Relaxed structures: Pm-3m CoGa(110) on Fm-3m CaS(100)

7 cells of CoGa(110) on 5 of CaS(100), with [1-10] along [011]; the film is strained by +1.2% and +0.2% in the plane and −0.5% along its normal. The learned potential PET-MAD placed the film on the substrate, for up to three pairs of terminations. DFT then relaxed up to 6 Å on each side of the interface, with the rest of the substrate held and the rest of the film rigid, and the same atoms of each slab alone.

The interface (35 Ca, 42 Co, 42 Ga and 35 S atoms), relaxed in r2SCAN+rVV10:
154
Lattice="4.0193 0 0 0 20.0965 0 0 0 43.2" pbc="T T F"
S 2.013 2.008 6.708
S 2.013 6.027 6.708
S 2.013 10.046 6.708
S 2.013 14.066 6.708
S 2.013 18.085 6.708
Ca 0.003 4.017 6.789
Ca 0.003 8.036 6.789
Ca 0.003 12.055 6.789
Ca 0.003 16.074 6.789
Ca 0.003 20.094 6.789
Ca 2.012 2.009 9.548
Ca 2.012 6.028 9.548
Ca 2.012 10.048 9.548
Ca 2.012 14.067 9.548
Ca 2.012 18.086 9.548
S 0.001 -0.001 9.582
S 0.001 4.019 9.582
S 0.001 8.038 9.582
S 0.001 12.057 9.582
S 0.001 16.076 9.582
Ca 0 0 12.405
S 2.01 2.01 12.405
Ca 0 4.019 12.405
S 2.01 6.029 12.405
Ca 0 8.039 12.405
S 2.01 10.048 12.405
Ca 0 12.058 12.405
S 2.01 14.068 12.405
Ca 0 16.077 12.405
S 2.01 18.087 12.405
S 0 0 15.247
Ca 2.01 2.01 15.247
S 0 4.019 15.247
Ca 2.01 6.029 15.247
S 0 8.039 15.247
Ca 2.01 10.048 15.247
S 0 12.058 15.247
Ca 2.01 14.068 15.247
S 0 16.077 15.247
Ca 2.01 18.087 15.247
Ca 0 0 18.089
S 2.01 2.01 18.089
Ca 0 4.019 18.089
S 2.01 6.029 18.089
Ca 0 8.039 18.089
S 2.01 10.048 18.089
Ca 0 12.058 18.089
S 2.01 14.068 18.089
Ca 0 16.077 18.089
S 2.01 18.087 18.089
S 4.002 4.021 20.882
Ca 1.992 6.03 20.95
S 4.002 8.058 20.941
Ca 1.992 10.069 20.946
S 4.002 12.059 20.883
Ca 1.991 14.069 20.918
S 4.002 16.079 20.882
Ca 1.992 18.069 20.946
S 4.002 20.081 20.942
Ca 1.992 2.012 20.95
Ca 3.985 4.022 23.644
Ca 3.984 12.107 23.646
Ca 3.984 16.034 23.645
Ca 3.994 8.062 23.733
S 1.966 14.071 23.735
Ca 3.994 20.078 23.733
S 1.968 2.049 23.802
S 1.968 5.997 23.8
S 1.972 10.166 23.88
S 1.972 17.974 23.877
Co 1.894 14.075 26.099
Co 1.886 2.527 26.158
Co 1.886 5.528 26.157
Co 1.887 11.077 26.216
Co 1.886 17.074 26.214
Ga 3.897 4.027 26.448
Ga 3.897 9.71 26.443
Ga 3.901 12.611 26.434
Ga 3.901 15.54 26.434
Ga 3.897 18.442 26.443
Ga 3.895 1.136 26.46
Ga 3.895 6.919 26.46
Co 1.88 8.318 26.518
Co 1.88 19.834 26.519
Ga 1.891 4.028 28.26
Ga 1.893 12.635 28.252
Ga 1.892 15.517 28.252
Ga 1.889 1.186 28.37
Co 3.901 2.6 28.41
Co 3.901 5.455 28.41
Ga 1.889 6.869 28.37
Ga 1.89 9.782 28.378
Co 3.902 11.2 28.411
Co 3.903 14.076 28.373
Co 3.902 16.952 28.411
Ga 1.89 18.369 28.377
Co 3.897 8.329 28.493
Co 3.897 19.823 28.494
Co 1.888 2.612 30.35
Co 1.888 5.444 30.35
Co 1.889 11.23 30.348
Co 1.889 14.076 30.316
Co 1.889 16.922 30.348
Ga 3.897 1.169 30.403
Ga 3.897 4.028 30.38
Ga 3.897 6.887 30.402
Co 1.887 8.332 30.382
Ga 3.897 9.781 30.403
Ga 3.898 12.647 30.37
Ga 3.898 15.505 30.37
Ga 3.897 18.371 30.403
Co 1.887 19.82 30.382
Ga 1.888 1.157 32.374
Co 3.898 2.592 32.353
Ga 1.888 4.028 32.374
Co 3.898 5.463 32.353
Ga 1.888 6.899 32.374
Co 3.898 8.334 32.353
Ga 1.888 9.77 32.374
Co 3.898 11.205 32.353
Ga 1.888 12.641 32.374
Co 3.898 14.076 32.353
Ga 1.888 15.512 32.374
Co 3.898 16.947 32.353
Ga 1.888 18.383 32.374
Co 3.898 19.818 32.353
Co 1.885 2.591 34.319
Co 1.885 5.462 34.319
Co 1.885 8.333 34.319
Co 1.885 11.204 34.319
Co 1.885 14.075 34.319
Co 1.885 16.946 34.319
Co 1.885 19.817 34.319
Ga 3.896 1.157 34.355
Ga 3.896 4.028 34.355
Ga 3.896 6.899 34.355
Ga 3.896 9.77 34.355
Ga 3.896 12.641 34.355
Ga 3.896 15.512 34.355
Ga 3.896 18.383 34.355
Co 3.893 2.592 36.233
Co 3.893 5.463 36.233
Co 3.893 8.334 36.233
Co 3.893 11.204 36.233
Co 3.893 14.075 36.233
Co 3.893 16.946 36.233
Co 3.893 19.817 36.233
Ga 1.885 1.156 36.511
Ga 1.885 4.027 36.511
Ga 1.885 6.898 36.511
Ga 1.885 9.769 36.511
Ga 1.885 12.64 36.511
Ga 1.885 15.511 36.511
Ga 1.885 18.382 36.511

The strained slab of Pm-3m CoGa(110) alone (42 Co and 42 Ga atoms), relaxed in r2SCAN+rVV10:
84
Lattice="4.0193 0 0 0 20.0965 0 0 0 24" pbc="T T F"
Ga 3.882 1.158 6.862
Ga 3.882 4.03 6.864
Ga 3.882 6.901 6.862
Ga 3.882 9.772 6.861
Ga 3.882 12.642 6.863
Ga 3.882 15.513 6.864
Ga 3.882 18.384 6.861
Co 1.87 2.593 7.141
Co 1.87 5.465 7.14
Co 1.87 8.336 7.14
Co 1.87 11.206 7.14
Co 1.87 14.077 7.141
Co 1.87 16.948 7.139
Co 1.87 19.818 7.14
Ga 1.873 1.158 9.018
Ga 1.873 4.029 9.019
Ga 1.873 6.9 9.018
Ga 1.873 9.771 9.018
Ga 1.873 12.642 9.019
Ga 1.873 15.513 9.019
Ga 1.873 18.384 9.018
Co 3.883 2.593 9.057
Co 3.883 5.463 9.057
Co 3.883 8.334 9.057
Co 3.883 11.206 9.057
Co 3.883 14.076 9.057
Co 3.883 16.947 9.057
Co 3.883 19.818 9.057
Ga 3.885 1.158 11.001
Co 1.875 2.593 11.022
Ga 3.885 4.029 11.001
Co 1.875 5.464 11.022
Ga 3.885 6.9 11.001
Co 1.875 8.335 11.022
Ga 3.885 9.771 11.001
Co 1.875 11.206 11.022
Ga 3.885 12.642 11.001
Co 1.875 14.077 11.022
Ga 3.885 15.512 11.001
Co 1.875 16.948 11.022
Ga 3.885 18.383 11
Co 1.875 19.819 11.022
Ga 1.876 1.158 13.003
Co 3.886 2.593 12.981
Ga 1.876 4.029 13.003
Co 3.886 5.464 12.981
Ga 1.876 6.9 13.003
Co 3.886 8.335 12.981
Ga 1.876 9.771 13.003
Co 3.886 11.206 12.981
Ga 1.876 12.642 13.003
Co 3.886 14.077 12.981
Ga 1.876 15.513 13.003
Co 3.886 16.948 12.981
Ga 1.876 18.384 13.003
Co 3.886 19.819 12.981
Co 1.873 2.592 14.948
Co 1.873 5.463 14.948
Co 1.873 8.334 14.948
Co 1.873 11.205 14.948
Co 1.873 14.076 14.948
Co 1.873 16.947 14.948
Co 1.873 19.818 14.948
Ga 3.883 1.158 14.984
Ga 3.883 4.029 14.984
Ga 3.883 6.9 14.984
Ga 3.883 9.771 14.984
Ga 3.883 12.642 14.984
Ga 3.883 15.513 14.984
Ga 3.883 18.384 14.984
Co 3.881 2.593 16.861
Co 3.881 5.464 16.861
Co 3.881 8.335 16.861
Co 3.881 11.206 16.861
Co 3.881 14.076 16.861
Co 3.881 16.948 16.861
Co 3.881 19.818 16.861
Ga 1.873 1.157 17.139
Ga 1.873 4.028 17.139
Ga 1.873 6.899 17.139
Ga 1.873 9.77 17.139
Ga 1.873 12.641 17.139
Ga 1.873 15.512 17.139
Ga 1.873 18.383 17.139
